Relaxed structures from a DFT study of these cases:
- an O vacancy near the interface of amorphous SiO2 on amorphous InGaZnO4
- an O vacancy with added 2 F near the interface of amorphous SiO2 on amorphous InGaZnO4

They can include metastable forms and reference structures, such as a clean host or a free molecule. Learned potentials proposed many of the starting structures, and made any amorphous part.

A periodic cell (F2Ga20In20O149Si35Zn20), relaxed in r2SCAN:
246
Lattice="11 0 0 0 11 0 0 0 26.3236" pbc="T T T"
O 6.876 4.553 0.004
O 4.764 10.31 0.047
Si 9.319 10.082 0.108
O 7.626 9.972 0.174
O 9.763 0.558 0.426
O 6.726 1.9 0.413
O 1.547 7.492 0.525
Zn 8.85 2.158 0.629
O 4.639 3.76 0.577
Zn 0.45 5.792 0.6
Ga 6.289 0.164 0.733
O 2.168 2.523 0.738
O 2.123 10.451 0.826
In 5.398 5.809 0.926
O 9.544 6.042 0.991
O 6.633 7.484 1.162
O 9.999 9.049 1.188
In 8.628 7.577 1.909
Ga 0.93 8.724 1.92
Zn 3.004 3.894 1.997
In 1.928 1.021 2.213
O 9.056 3.249 2.195
O 1.073 4.75 2.207
O 6.075 10.777 2.494
O 4.322 5.415 2.688
Zn 4.648 9.373 2.721
O 2.74 8.461 2.837
Ga 10.698 3.629 2.881
O 10.981 7.483 3.098
O 6.011 2.844 3.151
O 0.759 10.248 3.156
O 0.463 2.025 3.319
O 3.542 10.937 3.345
O 3.154 2.544 3.46
Zn 7.88 2.516 3.505
O 8.17 8.535 3.688
Ga 5.583 4.514 3.782
Zn 3.684 6.997 3.764
Zn 7.446 10.291 3.848
O 7.044 5.625 3.946
Zn 0.818 5.918 3.932
In 5.072 1.207 4.022
O 8.587 0.827 4.217
Ga 2.279 9.843 4.16
O 5.156 8.221 4.28
O 10.375 4.544 4.517
In 10.67 0.617 4.652
In 9.977 8.18 4.8
Zn 6.859 7.4 4.892
O 2.448 6.129 4.951
Ga 2.592 2.21 5.194
O 6.216 10.883 5.282
O 1.772 0.564 5.416
O 4.799 4.563 5.448
O 7.333 3.108 5.529
In 8.395 4.933 5.46
O 2.656 9.013 5.717
O 10.463 9.878 5.779
O 4.29 1.879 5.937
O 8.631 6.956 5.88
Zn 5.074 9.322 5.98
O 0.236 7.028 6.107
In 7.97 1.205 6.341
O 10.146 1.877 6.296
O 1.914 3.563 6.306
Zn 10.911 3.674 6.314
Ga 3.205 4.988 6.294
Ga 1.937 7.529 6.549
Ga 5.677 3.474 6.716
O 6.25 7.935 6.943
O 9.529 4.774 7.315
In 2.054 10.494 7.276
O 3.092 6.399 7.457
Ga 10.047 6.639 7.508
O 6.194 1.815 7.592
O 6.696 4.854 7.581
O 4.274 10.144 7.569
O 8.115 10.55 7.626
Ga 4.561 0.957 7.701
Zn 10.024 9.872 7.675
O 4.077 3.919 7.913
Ga 7.531 8.813 7.933
O 1.623 8.62 8.195
O 2.799 1.282 8.264
Zn 10.442 1.692 8.316
Zn 5.648 6.581 8.309
O 9.25 8.138 8.285
O 0.359 0.007 8.444
O 8.563 2.209 8.444
Ga 2.456 3.074 8.463
Ga 7.992 3.995 8.637
O 0.618 3.266 8.78
O 0.413 6.184 8.782
Ga 6.944 1.371 9.341
In 2.348 6.976 9.438
O 4.409 7.633 9.504
Ga 10.795 4.705 9.646
O 5.115 0.679 9.67
O 6.874 8.954 9.665
Zn 4.939 4.134 9.847
In 4.803 9.598 9.791
O 6.698 3.189 9.949
O 8.95 4.936 9.932
Zn 0.956 9.633 9.967
O 6.207 5.863 10.213
O 3.207 3.078 10.264
O 3.496 5.615 10.646
O 2.85 10.126 10.7
O 7.71 0.599 10.838
O 10.34 10.31 10.818
In 3.108 1.132 10.876
In 8.423 9.527 10.93
Ga 7.869 6.011 11.083
O 1.413 8.014 11.111
O 0.556 4.97 11.316
O 9.748 2.515 11.418
Ga 4.892 6.723 11.352
Zn 2.407 4.296 11.547
O 9.069 7.343 11.543
Ga 10.558 0.88 11.773
In 7.727 2.516 11.799
O 1.252 1.592 11.913
O 4.708 8.515 12.057
In 0.13 6.905 12.323
F 7.713 4.597 12.449
F 6.689 6.839 12.426
O 5.757 2.616 12.492
Zn 10.627 3.816 12.589
In 2.673 8.93 12.732
O 7.568 9.437 12.84
O 3.607 1.129 12.954
O 4.464 5.651 13.127
O 9.901 0.054 13.366
O 2.109 6.863 13.45
Si 5.075 1.507 13.545
O 2.354 4.143 13.488
Zn 8.469 7.862 13.549
Ga 5.741 9.173 13.538
O 5.923 0.129 13.602
O 10.171 5.491 13.598
Zn 7.903 0.154 13.746
O 10.386 8.395 13.67
O 1.345 10.199 13.75
In 1.866 1.94 13.946
Si 3.01 5.6 13.932
O 8.188 2.083 13.985
In 5.721 4.173 14.025
O 10.836 2.673 14.131
Si 10.806 9.892 14.116
O 4.032 9.243 14.503
O 4.957 2.428 14.847
O 6.63 8.05 14.753
Si 9.437 2.545 14.946
Si 9.727 5.449 15.152
O 6.376 5.37 15.431
O 8.642 6.671 15.358
O 9.036 4.029 15.487
O 3.36 5.611 15.52
Si 7.004 6.795 15.689
O 10.325 10.044 15.676
O 2.083 1.907 15.923
O -0.001 5.656 16.114
Si 4.062 9.668 16.081
O 9.68 1.562 16.203
O 5.333 10.652 16.25
O 7.86 10.777 16.451
Si 9.467 0.018 16.634
O 2.735 10.428 16.592
O 4.353 8.419 17.048
Si 2.448 0.948 17.135
O 4.398 3.756 17.075
Si 3.529 5.099 17.053
Si 6.476 0.189 17.231
O 6.712 7.176 17.232
O 6.295 1.789 17.413
O 2.029 4.88 17.645
Si 0.528 5.487 17.623
Si 4.934 2.52 17.946
Si 5.272 7.434 17.933
O 3.753 1.42 17.998
O 4.351 6.11 18.023
O 1.237 0.928 18.21
O 9.889 10.766 18.163
O 0.554 6.983 18.255
O 10.52 4.554 18.489
O 6.424 10.5 18.699
Si 10.887 0.708 19.036
O 10.046 2.07 19.284
O 5.321 3.073 19.428
O 5.693 8.059 19.377
O 2.578 8.118 19.579
Si 1.137 7.381 19.695
Si 10.302 3.58 19.763
Si 5.834 9.603 19.902
O 4.31 9.974 20.331
O 3.096 3.994 20.447
O 0.234 0.027 20.45
O 0.137 8.392 20.468
O 1.336 6.035 20.557
O 0.624 3.53 20.679
Si 4.679 3.84 20.678
O 9.082 4.11 20.712
O 5.238 5.355 20.861
Si 3.302 8.827 20.852
Si 1.752 4.58 21.093
O 6.702 9.791 21.246
Si 0.573 9.715 21.313
O 4.019 7.659 21.738
O 2.144 9.575 21.696
O 4.947 3.008 22.037
Si 4.991 6.407 22.065
Si 8.804 3.956 22.299
O 6.459 6.953 22.419
O 7.527 3.014 22.553
O 1.897 4.726 22.691
O 10.796 9.802 22.705
Si 6.728 10.358 22.783
O 6.047 0.824 22.891
O 8.876 8.026 22.858
Si 6.089 2.423 23.012
O 10.146 3.42 23.021
O 8.513 5.398 23.048
O 8.308 10.594 23.111
Si 7.823 6.874 23.237
O 4.353 5.567 23.326
Si 9.413 9.464 23.418
O 6.064 9.346 23.831
Si 2.902 5.07 23.895
O 5.759 2.887 24.533
Si 10.565 3.435 24.593
O 2.347 6.362 24.72
O 0.737 2.351 24.835
O 2.958 3.711 24.792
O 7.547 6.919 24.845
O 9.697 9.415 25
O 2.995 0.936 25.133
O 2.829 9.098 25.084
O 10.903 4.928 25.184
O 9.132 3.166 25.346
Si 2.248 2.38 25.442
In 8.7 5.266 25.638
In 6.171 8.464 25.648
Si 2.744 7.585 25.711
Si 3.159 10.487 25.902
Si 5.944 3.215 26.105
O 4.298 7.284 26.186

A periodic cell (F2Ga20In20O149Si35Zn20, charge +1, net moment 1 μB), relaxed in r2SCAN:
246
Lattice="11 0 0 0 11 0 0 0 26.3236" pbc="T T T"
Si 9.322 10.116 0.112
O 7.628 9.999 0.184
O 4.718 10.304 0.165
O 6.706 1.929 0.351
O 9.754 0.589 0.462
O 1.576 7.496 0.525
Zn 8.827 2.185 0.616
O 4.641 3.796 0.565
Zn 0.483 5.813 0.577
Ga 6.287 0.199 0.715
O 2.167 2.517 0.736
O 2.052 10.428 0.817
In 5.439 5.825 0.952
O 9.582 6.046 1.017
O 6.684 7.492 1.183
O 10.024 9.075 1.173
In 8.682 7.602 1.925
Ga 0.956 8.785 1.877
Zn 3.045 3.904 1.964
In 1.915 1.036 2.204
O 9.086 3.28 2.179
O 1.123 4.774 2.185
O 6.105 10.867 2.491
Zn 4.644 9.443 2.619
O 4.347 5.449 2.705
Ga 10.737 3.664 2.842
O 2.739 8.504 2.816
O 0.005 7.529 3.085
O 6.06 2.921 3.171
O 0.762 10.295 3.162
O 0.501 2.08 3.349
O 3.545 10.978 3.302
O 3.204 2.578 3.437
Zn 7.914 2.551 3.491
Zn 3.715 7.058 3.733
O 8.222 8.6 3.695
Ga 5.609 4.577 3.811
Zn 7.458 10.348 3.834
O 7.069 5.708 3.914
Zn 0.888 5.966 3.866
In 5.071 1.272 3.975
Ga 2.296 9.88 4.138
O 8.617 0.879 4.224
O 5.182 8.305 4.189
O 10.416 4.611 4.465
In 10.701 0.65 4.663
Zn 6.879 7.483 4.835
In 10.038 8.226 4.802
O 2.476 6.212 4.955
Ga 2.613 2.264 5.168
In 8.478 5.021 5.346
O 6.222 10.974 5.261
O 1.814 0.615 5.411
O 4.836 4.671 5.489
O 7.373 3.235 5.576
O 2.719 9.069 5.695
O 10.606 9.894 5.788
O 4.326 1.965 5.916
O 8.674 7.025 5.897
Zn 5.071 9.398 5.885
O 0.283 7.064 6.14
O 1.905 3.636 6.204
Zn 10.938 3.709 6.243
In 7.966 1.267 6.315
O 10.159 1.924 6.298
Ga 3.191 5.009 6.289
Ga 2.002 7.578 6.511
Ga 5.692 3.562 6.741
O 6.245 7.986 6.832
O 9.532 4.806 7.258
In 2.097 10.548 7.263
O 3.243 6.481 7.421
Ga 10.08 6.667 7.513
O 4.32 10.177 7.524
O 8.19 10.53 7.469
Ga 4.627 0.993 7.632
O 6.23 1.923 7.583
O 6.607 4.941 7.732
Zn 10.071 9.891 7.657
Ga 7.562 8.816 7.821
O 4.036 3.983 7.965
Zn 5.373 6.634 8.016
O 1.688 8.651 8.176
O 2.888 1.31 8.255
Zn 10.478 1.723 8.282
O 9.271 8.153 8.335
O 0.396 0.04 8.439
O 8.576 2.247 8.454
Ga 8.067 4.062 8.535
Ga 2.535 3.055 8.621
O 0.687 3.257 8.803
O 0.484 6.192 8.784
Ga 6.977 1.519 9.36
In 2.373 7.034 9.432
O 4.463 7.612 9.489
O 6.916 9.044 9.545
O 5.259 0.67 9.566
Ga 10.918 4.706 9.654
In 4.854 9.604 9.701
O 9.064 4.958 9.82
Zn 1.03 9.722 9.948
O 6.71 3.289 10.024
Zn 4.981 4.275 9.953
O 3.266 3.079 10.408
O 6.285 6.002 10.643
O 2.912 10.195 10.598
O 3.488 5.644 10.681
In 8.509 9.307 10.811
O 10.324 10.257 10.764
O 7.798 0.716 10.901
In 3.458 1.134 11.004
Ga 8.024 5.879 11.036
O 1.444 8.066 11.129
O 9.5 2.36 11.415
O 0.587 4.869 11.384
Ga 4.806 6.828 11.395
O 9.065 7.26 11.6
Ga 10.482 0.83 11.729
Zn 2.491 4.316 11.717
O 1.244 1.432 11.89
In 7.316 2.665 12.015
O 4.753 8.681 11.964
O 5.42 1.587 12.123
F 8.258 4.601 12.399
In 0.222 6.881 12.376
Zn 10.431 3.764 12.538
F 5.781 4.07 12.576
O 7.525 9.333 12.644
In 2.72 9.149 12.714
O 3.45 0.397 13.133
O 4.541 6.394 13.247
O 9.832 10.956 13.339
Zn 7.849 0.07 13.514
Zn 8.475 7.827 13.525
Si 4.937 0.993 13.555
O 2.873 4.48 13.61
O 2.015 7.141 13.579
Ga 5.705 8.981 13.568
O 10.346 5.439 13.659
O 10.332 8.313 13.68
O 1.213 10.155 13.895
In 1.599 1.316 13.951
O 8.047 2 13.952
O 10.723 2.507 13.982
Si 3.144 6.079 13.998
O 5.961 10.802 13.957
Si 10.658 9.802 14.169
O 6.721 7.691 14.428
In 4.942 4.058 14.488
O 4.022 9.051 14.616
O 4.786 2.079 14.7
Si 9.35 2.435 14.869
Si 9.78 5.354 15.169
O 9.089 3.923 15.44
O 6.386 5.123 15.35
O 8.639 6.501 15.41
O 3.471 5.927 15.616
Si 6.987 6.556 15.583
O 10.125 9.912 15.698
O 1.986 1.878 15.814
O 9.612 1.445 16.115
O 0.019 5.598 16.158
Si 3.972 9.582 16.166
O 5.227 10.545 16.446
O 2.647 10.428 16.556
O 7.752 10.733 16.591
Si 9.35 10.949 16.671
O 4.334 3.81 16.833
O 6.584 7.196 17.012
Si 2.358 0.961 17.07
Si 3.536 5.227 17.09
O 4.168 8.356 17.191
Si 6.38 0.206 17.319
O 6.183 1.823 17.325
O 2.062 4.955 17.673
Si 0.517 5.472 17.67
Si 4.842 2.589 17.83
O 3.638 1.528 17.905
Si 5.273 7.439 17.929
O 1.156 0.975 18.14
O 4.455 6.048 18.132
O 9.863 10.736 18.176
O 0.464 6.958 18.311
O 10.566 4.472 18.506
O 6.354 10.677 18.85
Si 10.858 0.694 19.029
O 9.997 2.032 19.324
O 5.194 3.234 19.268
O 5.822 8.109 19.302
O 2.505 8.004 19.649
Si 10.318 3.532 19.798
Si 1.026 7.347 19.765
Si 5.805 9.621 19.938
O 4.245 9.885 20.299
O 0.309 0.02 20.412
O 3.09 4.16 20.474
O 0.061 8.408 20.505
Si 4.669 3.916 20.625
O 1.134 5.999 20.641
O 0.657 3.447 20.696
O 9.11 4.119 20.722
O 5.329 5.378 20.873
Si 3.254 8.756 20.881
Si 1.697 4.579 21.143
Si 0.555 9.725 21.326
O 6.619 9.768 21.315
O 2.112 9.514 21.736
O 4.022 7.619 21.754
O 4.969 2.988 21.913
Si 5.014 6.391 22.096
Si 8.808 3.973 22.304
O 7.522 3.039 22.543
O 6.448 6.981 22.505
O 1.858 4.705 22.738
O 10.755 9.894 22.695
Si 6.676 10.38 22.83
O 6.012 0.854 22.901
O 8.878 8.064 22.859
Si 6.071 2.454 22.969
O 10.147 3.427 23.024
O 8.527 5.421 23.041
O 8.258 10.617 23.136
O 4.351 5.508 23.31
Si 7.851 6.895 23.256
Si 9.39 9.511 23.421
Si 2.905 5.039 23.909
O 6.007 9.407 23.91
O 5.718 2.952 24.478
Si 10.568 3.439 24.593
O 2.39 6.336 24.748
O 0.727 2.339 24.838
O 2.964 3.673 24.792
O 7.613 6.95 24.87
O 9.697 9.465 24.999
O 2.853 9.083 25.091
O 2.987 0.91 25.152
O 10.918 4.928 25.187
O 9.13 3.186 25.341
Si 2.237 2.357 25.442
In 8.726 5.282 25.664
Si 2.78 7.572 25.722
In 6.212 8.457 25.675
Si 3.138 10.466 25.926
Si 5.927 3.252 26.055
O 4.335 7.289 26.206
O 6.874 4.577 26.291

A periodic cell (F2Ga20In20O149Si35Zn20, charge +1, net moment 1 μB), relaxed in r2SCAN:
246
Lattice="11 0 0 0 11 0 0 0 26.3236" pbc="T T T"
O 6.893 4.546 0.003
Si 9.327 10.09 0.115
O 7.633 9.974 0.179
O 4.722 10.281 0.192
O 6.731 1.901 0.405
O 9.766 0.557 0.483
O 1.568 7.472 0.536
Zn 8.848 2.162 0.65
O 4.655 3.764 0.595
Zn 0.482 5.778 0.601
Ga 6.302 0.169 0.733
O 2.168 2.525 0.757
O 2.047 10.422 0.817
In 5.442 5.807 0.934
O 9.579 6.006 1.034
O 6.708 7.46 1.184
O 10.017 9.042 1.181
Ga 0.928 8.76 1.891
Zn 3.038 3.901 1.989
In 8.702 7.562 1.967
In 1.887 1.026 2.199
O 9.094 3.212 2.242
O 1.1 4.764 2.246
O 6.116 10.838 2.508
Zn 4.624 9.439 2.598
O 4.358 5.438 2.698
O 2.683 8.486 2.833
Ga 10.718 3.653 2.921
O 10.948 7.52 3.124
O 0.756 10.309 3.145
O 6.078 2.898 3.179
O 3.524 10.97 3.28
O 0.544 2.091 3.433
O 3.236 2.59 3.476
Zn 7.925 2.499 3.566
Zn 3.696 7.041 3.701
Ga 5.607 4.553 3.801
O 8.208 8.54 3.76
Zn 0.826 5.959 3.927
Zn 7.426 10.291 3.889
In 5.057 1.257 3.954
O 7.072 5.666 4.024
O 5.157 8.289 4.143
Ga 2.28 9.871 4.145
O 8.63 0.794 4.262
O 10.354 4.584 4.55
In 10.712 0.604 4.672
Zn 6.822 7.456 4.848
O 2.481 6.177 4.946
In 10.004 8.204 4.878
Ga 2.622 2.266 5.184
O 6.144 10.946 5.249
O 1.866 0.604 5.415
O 4.828 4.595 5.47
In 8.368 4.968 5.543
O 7.37 3.077 5.584
O 2.793 9.04 5.687
O 10.911 9.806 5.759
Zn 5.042 9.372 5.899
O 4.34 1.949 5.974
O 0.302 7.001 6.139
O 8.694 6.991 6.05
O 10.198 1.854 6.335
O 1.924 3.6 6.308
Zn 10.919 3.675 6.274
Ga 3.222 5.001 6.28
In 7.952 1.155 6.372
Ga 2.019 7.548 6.468
Ga 5.655 3.404 6.705
O 6.215 7.968 6.781
O 8.327 10.217 6.966
In 2.088 10.5 7.227
O 9.533 4.721 7.37
O 3.238 6.462 7.419
Ga 10.089 6.654 7.54
O 6.664 4.762 7.588
Zn 10.145 9.841 7.563
O 4.293 10.15 7.589
Ga 4.565 0.96 7.708
O 6.224 1.73 7.679
Ga 7.633 8.677 7.796
O 4.073 3.949 7.95
Zn 5.454 6.582 8.003
O 1.69 8.624 8.175
O 2.816 1.284 8.289
Zn 10.48 1.677 8.317
O 9.416 8.219 8.372
O 0.406 10.995 8.447
O 8.573 2.051 8.488
Ga 2.488 3.08 8.505
Ga 8.025 3.887 8.567
O 0.648 3.221 8.839
O 0.434 6.126 8.794
F 7.364 6.88 8.971
In 2.34 6.994 9.393
O 6.964 9.523 9.357
Ga 6.876 1.327 9.51
O 4.537 7.551 9.513
Ga 10.793 4.654 9.666
In 4.826 9.565 9.711
O 5.079 0.677 9.782
O 6.731 3.183 9.935
Zn 4.974 4.126 9.923
Zn 0.971 9.647 9.938
O 8.93 4.794 9.969
O 3.255 3.088 10.305
O 3.325 5.665 10.666
Ga 7.832 6.128 10.66
O 2.869 10.093 10.697
O 10.356 10.385 10.742
In 8.463 9.528 10.793
In 3.157 1.115 10.893
O 6.101 5.623 10.885
O 7.767 0.701 11.051
O 1.357 8.044 11.081
O 0.516 4.985 11.339
O 9.793 2.597 11.406
Ga 4.704 6.681 11.412
O 8.868 7.36 11.505
Zn 2.353 4.256 11.552
Ga 10.577 0.949 11.74
In 7.772 2.799 11.8
O 1.288 1.61 11.902
O 4.729 8.468 12.049
In 0.164 6.892 12.346
O 5.758 2.603 12.435
Zn 10.642 3.854 12.658
In 2.671 8.964 12.712
O 7.513 9.418 12.684
F 7.617 4.673 12.82
O 3.616 1.108 12.978
O 4.455 5.697 13.174
O 9.87 0.047 13.258
Zn 7.876 0.254 13.29
O 2.108 6.897 13.434
Si 5.099 1.525 13.519
O 2.326 4.179 13.491
Zn 8.438 7.848 13.467
Ga 5.723 9.196 13.516
O 5.935 0.126 13.585
O 10.18 5.525 13.63
O 10.31 8.403 13.563
O 1.292 10.177 13.71
O 8.193 2.085 13.917
In 1.891 1.975 13.954
In 5.778 4.2 14.004
Si 2.992 5.626 13.957
O 10.829 2.623 14.115
Si 10.745 9.89 14.055
O 6.64 7.761 14.371
O 4.048 9.248 14.489
O 4.992 2.454 14.812
Si 9.418 2.509 14.927
Si 9.716 5.437 15.185
O 8.624 6.642 15.413
O 9.039 3.998 15.463
O 6.328 5.317 15.543
O 3.31 5.645 15.538
Si 6.977 6.75 15.625
O 10.239 10.015 15.595
O 2.097 2.049 15.924
O 10.993 5.624 16.142
Si 4.016 9.716 16.07
O 9.635 1.517 16.17
O 5.346 10.607 16.265
O 2.699 10.549 16.463
O 7.843 10.712 16.575
Si 9.438 10.976 16.627
O 6.589 7.434 17.027
Si 2.448 1.039 17.105
O 4.382 3.767 17.063
Si 3.528 5.118 17.062
O 4.158 8.472 17.077
Si 6.456 0.191 17.273
O 6.289 1.8 17.38
O 2.041 4.912 17.684
Si 0.519 5.463 17.658
Si 4.943 2.541 17.933
Si 5.199 7.524 17.873
O 3.767 1.432 17.975
O 4.396 6.134 17.982
O 9.978 10.721 18.117
O 1.245 1.01 18.176
O 0.49 6.954 18.297
O 10.537 4.487 18.499
O 6.336 10.585 18.772
Si 10.923 0.69 19.013
O 10.037 2.015 19.306
O 5.679 8.1 19.315
O 5.325 3.09 19.414
O 2.529 8.053 19.627
Si 1.073 7.344 19.743
Si 10.319 3.523 19.783
Si 5.774 9.617 19.928
O 3.113 4.049 20.445
O 4.24 9.938 20.355
O 0.33 10.99 20.399
O 0.085 8.37 20.508
O 1.246 5.993 20.604
O 0.652 3.465 20.689
Si 4.693 3.852 20.674
O 9.104 4.07 20.727
O 5.293 5.348 20.875
Si 3.264 8.771 20.891
Si 1.745 4.553 21.112
Si 0.56 9.698 21.322
O 6.628 9.763 21.287
O 4.028 7.619 21.752
O 2.11 9.492 21.761
O 4.946 3.001 22.024
Si 5.016 6.385 22.086
Si 8.813 3.933 22.311
O 6.468 6.959 22.462
O 7.527 3.002 22.569
O 1.911 4.69 22.711
O 10.745 9.877 22.681
Si 6.672 10.348 22.817
O 6.01 0.822 22.91
O 8.891 8.029 22.873
Si 6.078 2.421 23.013
O 10.152 3.397 23.042
O 8.532 5.386 23.043
O 8.251 10.579 23.141
Si 7.853 6.861 23.244
O 4.377 5.53 23.337
Si 9.393 9.483 23.421
Si 2.926 5.038 23.906
O 6.001 9.366 23.894
O 5.747 2.897 24.532
Si 10.578 3.418 24.609
O 2.389 6.329 24.745
O 2.976 3.681 24.809
O 0.747 2.329 24.855
O 7.593 6.91 24.858
O 9.709 9.447 25.001
O 2.854 9.073 25.106
O 3.012 0.913 25.18
O 10.925 4.913 25.197
O 9.149 3.162 25.374
Si 2.257 2.36 25.457
In 8.73 5.264 25.663
Si 2.773 7.559 25.729
In 6.224 8.433 25.67
Si 3.143 10.457 25.939
Si 5.949 3.217 26.1
O 4.33 7.28 26.223

A periodic cell (F2Ga20In20O149Si35Zn20, charge +2), relaxed in r2SCAN:
246
Lattice="11 0 0 0 11 0 0 0 26.3236" pbc="T T T"
Si 9.315 10.108 0.105
O 7.624 9.989 0.184
O 4.707 10.283 0.231
O 6.721 1.913 0.41
O 9.75 0.573 0.501
O 1.58 7.479 0.547
O 4.659 3.779 0.608
Zn 0.487 5.797 0.583
Ga 6.292 0.179 0.75
Zn 8.83 2.176 0.653
O 2.18 2.525 0.77
O 2.025 10.414 0.826
In 5.457 5.812 0.947
O 9.583 6.014 1.042
O 6.719 7.469 1.193
O 10.022 9.062 1.162
Ga 0.94 8.799 1.873
Zn 3.051 3.91 1.988
In 8.712 7.588 1.965
In 1.881 1.036 2.205
O 9.088 3.237 2.239
O 1.107 4.778 2.226
O 6.111 10.86 2.53
Zn 4.615 9.466 2.611
O 4.367 5.459 2.716
O 2.691 8.518 2.844
Ga 10.725 3.675 2.904
O 10.942 7.564 3.119
O 6.07 2.928 3.22
O 0.748 10.335 3.155
O 3.512 10.995 3.296
O 0.532 2.109 3.418
Zn 7.91 2.525 3.55
O 3.239 2.621 3.497
Zn 3.69 7.061 3.699
Ga 5.603 4.586 3.841
O 8.205 8.572 3.76
Zn 0.828 5.995 3.869
Zn 7.41 10.316 3.935
In 5.047 1.276 3.975
O 7.077 5.695 4.034
O 5.159 8.302 4.183
Ga 2.265 9.894 4.163
O 8.599 0.848 4.274
O 10.37 4.622 4.525
In 10.703 0.641 4.676
O 2.445 6.223 4.931
Zn 6.831 7.476 4.875
In 9.992 8.245 4.876
Ga 2.634 2.296 5.204
O 6.096 10.931 5.269
O 1.868 0.64 5.433
O 4.832 4.669 5.517
In 8.417 5 5.512
O 7.341 3.159 5.643
O 2.784 9.056 5.705
O 10.94 9.834 5.754
Zn 4.978 9.359 5.917
O 4.349 1.991 6
O 8.643 7.043 6.061
O 0.226 7.043 6.168
O 10.202 1.923 6.311
O 1.947 3.631 6.33
Zn 10.944 3.743 6.275
Ga 3.197 5.069 6.264
In 7.981 1.253 6.395
Ga 1.941 7.584 6.481
Ga 5.649 3.471 6.758
O 8.39 10.264 6.795
O 6.21 7.995 6.854
In 2.092 10.543 7.244
O 9.535 4.76 7.341
O 3.036 6.44 7.455
Ga 10.012 6.701 7.574
Zn 10.169 9.889 7.555
O 4.292 10.187 7.593
Ga 4.586 0.999 7.717
O 6.246 1.755 7.712
O 6.666 4.814 7.72
Ga 7.595 8.874 7.714
O 4.115 3.964 8.001
Zn 5.697 6.557 8.205
O 1.639 8.677 8.175
O 2.836 1.328 8.334
Zn 10.518 1.734 8.287
O 0.414 0.052 8.443
O 9.316 8.316 8.403
O 8.598 2.021 8.495
Ga 2.499 3.143 8.5
Ga 8.003 3.83 8.621
O 0.657 3.292 8.807
O 0.319 6.247 8.876
O 7.001 9.836 9.26
In 2.294 7.052 9.393
F 7.339 7.138 9.394
Ga 6.919 1.201 9.55
O 4.546 7.544 9.483
Ga 10.77 4.694 9.647
In 4.825 9.562 9.713
O 5.069 0.676 9.823
Zn 5.006 4.024 9.931
O 8.922 4.802 9.908
Zn 0.932 9.674 9.936
O 6.746 3.09 9.997
O 3.226 3.128 10.335
In 8.499 9.156 10.614
O 2.844 10.064 10.645
O 3.179 5.772 10.741
O 10.233 10.289 10.657
In 3.077 1.108 10.779
O 6.005 5.534 10.86
Ga 7.815 5.925 10.891
O 1.297 8.082 11.108
O 7.827 0.772 11.151
O 0.474 4.925 11.344
Ga 4.66 6.638 11.428
O 9.725 2.587 11.459
Ga 10.39 0.86 11.625
Zn 2.354 4.273 11.606
O 8.948 7.224 11.572
O 1.163 1.428 11.791
In 7.653 2.802 11.937
O 4.687 8.443 12.008
In 0.129 6.864 12.332
F 7.911 4.815 12.509
O 7.466 9.31 12.495
O 5.649 2.666 12.637
Zn 10.681 3.785 12.673
In 2.639 8.984 12.675
O 3.555 0.976 12.862
Zn 7.852 0.166 13.13
O 9.834 0.004 13.242
O 4.388 5.75 13.224
O 5.917 0.06 13.502
Si 4.995 1.401 13.51
O 2.279 4.265 13.519
O 2.031 7.008 13.492
Zn 8.44 7.87 13.471
Ga 5.701 9.145 13.451
O 10.321 8.388 13.587
O 10.295 5.451 13.661
O 1.259 10.234 13.767
In 1.699 1.463 13.87
O 8.14 2.022 13.94
Si 2.897 5.718 13.961
O 10.792 2.527 14.09
Si 10.693 9.88 14.074
In 5.205 4.052 14.344
O 6.64 7.77 14.361
O 4.024 9.251 14.451
O 4.722 2.146 14.905
Si 9.373 2.458 14.921
Si 9.737 5.397 15.181
O 6.439 5.203 15.338
O 8.629 6.605 15.338
O 9.059 3.96 15.446
O 3.308 5.675 15.543
Si 6.976 6.668 15.539
O 10.207 10.003 15.613
O 2.014 1.936 15.793
Si 4.015 9.679 16.043
O 9.612 1.494 16.183
O 10.97 5.614 16.18
O 5.333 10.578 16.26
O 2.696 10.501 16.469
O 7.815 10.696 16.603
Si 9.405 10.958 16.651
O 4.407 3.807 16.936
Si 2.402 1.008 17.046
O 6.562 7.263 16.975
O 4.174 8.409 17.013
Si 3.485 5.135 17.073
Si 6.424 0.192 17.27
O 6.248 1.808 17.338
O 2.017 4.86 17.686
Si 0.493 5.433 17.688
Si 5.204 7.479 17.845
O 3.696 1.503 17.892
Si 4.907 2.566 17.869
O 4.353 6.115 18.02
O 1.194 1.015 18.105
O 9.952 10.699 18.138
O 0.483 6.921 18.324
O 10.521 4.451 18.525
O 6.287 10.631 18.782
Si 10.913 0.674 19.008
O 10.025 1.988 19.334
O 5.251 3.143 19.341
O 5.71 8.111 19.25
O 2.512 8.007 19.648
Si 10.309 3.495 19.815
Si 1.046 7.322 19.773
Si 5.753 9.613 19.91
O 4.212 9.903 20.323
O 0.396 10.98 20.369
O 3.095 4.088 20.466
O 0.066 8.373 20.513
O 0.648 3.439 20.713
Si 4.676 3.868 20.654
O 9.093 4.052 20.749
O 1.185 5.98 20.652
O 5.307 5.349 20.869
Si 3.252 8.742 20.897
Si 1.718 4.547 21.146
Si 0.565 9.697 21.32
O 6.592 9.747 21.279
O 4.043 7.608 21.753
O 2.105 9.459 21.778
O 4.957 2.988 21.979
Si 5.025 6.372 22.09
Si 8.805 3.928 22.334
O 6.474 6.948 22.477
O 7.519 3.001 22.6
O 1.893 4.673 22.744
O 10.728 9.914 22.659
Si 6.647 10.343 22.806
O 5.986 0.817 22.899
O 8.898 8.034 22.871
Si 6.062 2.415 23.005
O 10.147 3.387 23.057
O 8.539 5.386 23.066
O 8.227 10.581 23.114
O 4.374 5.511 23.33
Si 7.863 6.866 23.251
Si 9.382 9.502 23.402
Si 2.928 5.029 23.918
O 5.987 9.367 23.899
O 5.715 2.886 24.527
Si 10.583 3.42 24.619
O 2.984 3.674 24.825
O 2.4 6.321 24.764
O 0.748 2.331 24.876
O 7.609 6.93 24.867
O 9.698 9.49 24.984
O 2.861 9.071 25.116
O 3.007 0.905 25.198
O 10.923 4.921 25.196
O 9.156 3.171 25.393
Si 2.261 2.357 25.47
In 8.731 5.277 25.664
Si 2.786 7.556 25.739
In 6.227 8.437 25.672
Si 3.136 10.452 25.954
Si 5.937 3.224 26.089
O 4.342 7.282 26.234
O 6.888 4.553 26.301
